Relaxed structures from a DFT study of a free-standing 1.86 nm thick (111) film of NiSi2 (Fm-3m); 18 atomic layers, both faces Si-terminated and cut 0.78 Å above the next Ni layer

They can include metastable forms, forms that only their symmetry keeps from distorting, and reference structures, such as a clean host or a free molecule. Many lattices were held, and may come from another functional.

A film (6 Ni and 12 Si atoms), relaxed in PBEsol:
18
Lattice="3.8064 0 0 1.9032 3.2965 0 0 0 32.1" pbc="T T F"
Si 1.903 1.099 7.593
Ni 0 0 8.292
Si 3.806 2.198 9.006
Si 0 0 10.587
Ni 3.806 2.198 11.364
Si 1.903 1.099 12.155
Si 3.806 2.198 13.706
Ni 1.903 1.099 14.487
Si 0 0 15.274
Si 1.903 1.099 16.826
Ni 0 0 17.613
Si 3.806 2.198 18.394
Si 0 0 19.945
Ni 3.806 2.198 20.736
Si 1.903 1.099 21.513
Si 3.806 2.198 23.094
Ni 1.903 1.099 23.808
Si 0 0 24.507

A film (6 Ni and 12 Si atoms), relaxed in r2SCAN:
18
Lattice="3.8064 0 0 1.9032 3.2965 0 0 0 32.1" pbc="T T F"
Si 1.903 1.099 7.591
Ni 0 0 8.302
Si 3.806 2.198 9
Si 0 0 10.589
Ni 3.806 2.198 11.368
Si 1.903 1.099 12.154
Si 3.806 2.198 13.704
Ni 1.903 1.099 14.487
Si 0 0 15.277
Si 1.903 1.099 16.823
Ni 0 0 17.613
Si 3.806 2.198 18.396
Si 0 0 19.946
Ni 3.806 2.198 20.732
Si 1.903 1.099 21.511
Si 3.806 2.198 23.1
Ni 1.903 1.099 23.798
Si 0 0 24.509
